Relaxed structures from a DFT study of the aqueous oxidation of the Si-Si bond of SiH2(OH)-SiH(SiH3)2 (a cluster model of silicon) by H2O2; 3 further explicit waters, multistep oxidation

They can include metastable forms and fragments. Learned potentials proposed many of the starting structures.

The reactants' complex (18 H, 6 O and 4 Si atoms, singlet), relaxed in B3LYP-D4 in a continuum of water:
28
pbc="F F F"
O -1.159 -0.156 0.189
Si -1.749 -0.033 -1.366
Si 0.107 0.478 -2.705
Si 1.914 -0.853 -2.017
Si 0.657 2.749 -2.495
O -0.002 -0.063 3.67
O 0.771 -1.28 3.67
O -2.486 -0.282 2.461
O 0.876 1.208 1.485
O 0.077 -2.4 1.311
H -1.779 -0.192 0.979
H -2.801 1.017 -1.426
H -2.372 -1.321 -1.778
H -0.224 0.18 -4.128
H 1.534 -2.29 -1.983
H 3.071 -0.691 -2.937
H 2.339 -0.448 -0.652
H 1.853 3.084 -3.313
H -0.474 3.605 -2.942
H 0.956 3.065 -1.074
H 0.413 0.471 2.931
H 1.732 0.886 1.164
H -2.896 -1.149 2.605
H -1.662 -0.289 3.005
H 0.5 -1.726 2.817
H 0.212 0.768 0.906
H 0.868 -2.692 0.832
H -0.275 -1.644 0.79

The products' complex (18 H, 6 O and 4 Si atoms, singlet), relaxed in B3LYP-D4 in a continuum of water:
28
pbc="F F F"
O -1.171 -1.232 1.049
Si -0.042 -2.265 1.644
Si 2.469 -0.819 0.439
Si 2.62 -1.932 -1.629
Si 1.673 1.372 0.12
O 1.473 -1.659 1.472
O -1.602 1.032 2.299
O -2.428 1.739 -1.913
O -2.03 2.991 0.479
O -1.651 -0.87 -1.635
H -1.356 -0.367 1.531
H -0.242 -2.501 3.09
H -0.167 -3.506 0.851
H 3.809 -0.77 1.082
H 3.545 -1.194 -2.531
H 3.114 -3.326 -1.47
H 1.277 -1.981 -2.269
H 1.372 2.031 1.418
H 2.714 2.166 -0.587
H 0.443 1.366 -0.71
H -2.393 1.003 2.859
H -1.234 3.538 0.396
H -1.894 2.129 -2.622
H -2.116 0.801 -1.843
H -1.768 1.763 1.645
H -2.14 2.56 -0.408
H -1.464 -1.015 -0.677
H -0.81 -1.052 -2.081

An intermediate (18 H, 6 O and 4 Si atoms, singlet), relaxed in B3LYP-D4 in a continuum of water:
28
pbc="F F F"
O 0.284 1.09 2.314
Si 0.129 -0.568 1.869
Si 0.397 -1.4 -0.331
Si 1.415 -3.509 -0.183
Si 1.906 0.004 -1.453
O -2.392 0.603 2.374
O -1.639 -0.07 1.316
O -1.565 0.784 -2.916
O -1.983 1.621 -0.474
O -0.085 3.072 0.474
H 1.1 1.276 2.803
H 1.607 -0.87 2.181
H -0.468 -1.473 2.894
H -0.813 -1.543 -1.196
H 0.524 -4.499 0.482
H 2.673 -3.427 0.607
H 1.76 -4.047 -1.528
H 1.393 1.396 -1.559
H 2.197 -0.476 -2.832
H 3.196 0.056 -0.712
H -1.739 1.262 2.686
H -1.242 2.28 -0.227
H -2.295 1.018 -3.513
H -1.516 -0.186 -2.949
H -1.848 0.831 0.23
H -1.818 1.282 -1.413
H 0.132 2.392 1.163
H 0.691 3.101 -0.108

An intermediate (18 H, 6 O and 4 Si atoms, singlet), relaxed in B3LYP-D4 in a continuum of water:
28
pbc="F F F"
O -0.878 -0.04 -2.736
Si 0.757 0.814 -1.281
Si -1.042 1.35 0.137
Si -0.303 2.742 1.878
Si -2.163 -0.475 1.093
O 1.976 1.314 -0.118
O 3.303 1.142 -0.698
O -0.984 -2.605 -1.908
O 1.855 -0.839 1.69
O 0.693 -2.918 0.254
H -1.019 -0.986 -2.456
H 0.986 1.744 -2.407
H 1.196 -0.569 -1.538
H -2.034 2.109 -0.679
H 0.43 3.926 1.358
H 0.599 1.992 2.791
H -1.459 3.231 2.679
H -1.243 -1.276 1.938
H -3.255 0.041 1.963
H -2.77 -1.361 0.067
H -1.859 -2.858 -1.577
H 3.589 2.066 -0.816
H -0.385 -2.681 -1.124
H -1.759 0.361 -2.795
H 1.262 -0.575 2.41
H 1.968 -0.025 1.151
H 1.094 -2.153 0.735
H 1.446 -3.467 -0.011
